Relaxed point defects in Lu3Ti2Pt3 (P63/mcm)

Each is one defect in a periodic cell, named by the atoms that it adds and removes. Nearby atoms may have rearranged, and its site needn't be the most stable one. Unless it was free, the lattice is the bulk crystal's, which may come from another functional.

One interstitial H atom (HLu12Pt12Ti8, net moment 10.5 μB), relaxed in r2SCAN with the lattice free:
33
Lattice="4.1005 7.1022 0 4.1005 -7.1022 0 0 0 -10.7682" pbc="T T T"
Lu 2.089 -0.045 -9.432
Pt 4.896 -0.045 -9.42
Lu 7.159 1.763 -9.432
Pt 1.655 2.819 -9.42
Pt 5.756 4.194 -9.42
Lu 3.059 5.25 -9.432
Ti 4.102 -2.412 -8.08
Ti 4.102 2.322 -8.08
H 4.102 7.057 -8.08
Pt 3.309 -0.045 -6.74
Lu 6.116 -0.045 -6.728
Lu 1.046 1.763 -6.728
Pt 6.55 2.819 -6.74
Pt 2.449 4.194 -6.74
Lu 5.146 5.25 -6.728
Ti 4.102 -2.412 -5.392
Ti 4.102 2.322 -5.392
Lu 2.111 -0.045 -4.05
Lu 7.148 1.782 -4.05
Lu 3.048 5.23 -4.05
Pt 4.903 -0.045 -4.048
Pt 1.652 2.812 -4.048
Pt 5.752 4.2 -4.048
Ti 4.102 -2.412 -2.696
Ti 4.102 2.322 -2.696
Pt 3.301 -0.045 -1.343
Lu 6.093 -0.045 -1.341
Lu 1.057 1.782 -1.341
Pt 6.553 2.812 -1.343
Pt 2.453 4.2 -1.343
Lu 5.157 5.23 -1.341
Ti 4.102 -2.412 0.001
Ti 4.102 2.322 0.001
